Relaxed crystal structures

Rb2PtSbAs (Pnma), relaxed in r2SCAN:
{"group": "Pbnm", "cell": {"a": 7.603, "b": 13.492, "c": 7.124}, "sites": [["Rb", "4c", 0.0858, 0.7757, 0.25], ["Rb", "4c", -0.1318, 0.4289, 0.25], ["Pt", "4a", 0, 0, 0], ["As", "4c", 0.2199, 0.0346, 0.25], ["Sb", "4c", 0.9345, 0.1439, 0.25]]}

Rb2PtAs2 (Pnma), relaxed in r2SCAN:
{"group": "Pbnm", "cell": {"a": 7.602, "b": 13.176, "c": 6.916}, "sites": [["Rb", "4c", 0.0942, 0.7808, 0.25], ["Rb", "4c", 0.8663, 0.4266, 0.25], ["Pt", "4a", 0, 0, 0], ["As", "4c", 0.2255, 0.0397, 0.25], ["As", "4c", 0.9529, 0.1361, 0.25]]}

K2PtAs2 (Pnma), relaxed in r2SCAN:
{"group": "Pbnm", "cell": {"a": 7.439, "b": 12.646, "c": 6.77}, "sites": [["K", "4c", 0.1088, 0.7848, 0.25], ["K", "4c", 0.8595, 0.4318, 0.25], ["Pt", "4a", 0, 0, 0], ["As", "4c", 0.2351, 0.042, 0.25], ["As", "4c", 0.9586, 0.1447, 0.25]]}
